Relaxed crystal structures

Al2V3O6 (C2/m), relaxed in r2SCAN+U:
{"group": "C2/m", "cell": {"a": 5.032, "b": 8.605, "c": 5.148, "beta": 108.42}, "sites": [["Al", "4g", 0, 0.1689, 0], ["V", "2c", 0, 0, 0.5], ["V", "4h", 0, 0.6499, 0.5], ["O", "4i", 0.2062, 0, 0.2147], ["O", "8j", 0.2618, 0.3142, 0.23]]}

Be4VO5 (P3m1), relaxed in r2SCAN+U:
{"group": "P3m1", "cell": {"a": 2.737, "c": 11.626}, "sites": [["O", "1a", 0, 0, 0], ["V", "1c", "2/3", "1/3", 0.1478], ["O", "1b", "1/3", "2/3", 0.2497], ["Be", "1b", "1/3", "2/3", 0.386], ["O", "1c", "2/3", "1/3", 0.436], ["Be", "1c", "2/3", "1/3", 0.5735], ["O", "1a", 0, 0, 0.6239], ["Be", "1a", 0, 0, 0.7613], ["O", "1b", "1/3", "2/3", 0.8114], ["Be", "1b", "1/3", "2/3", 0.9487]]}
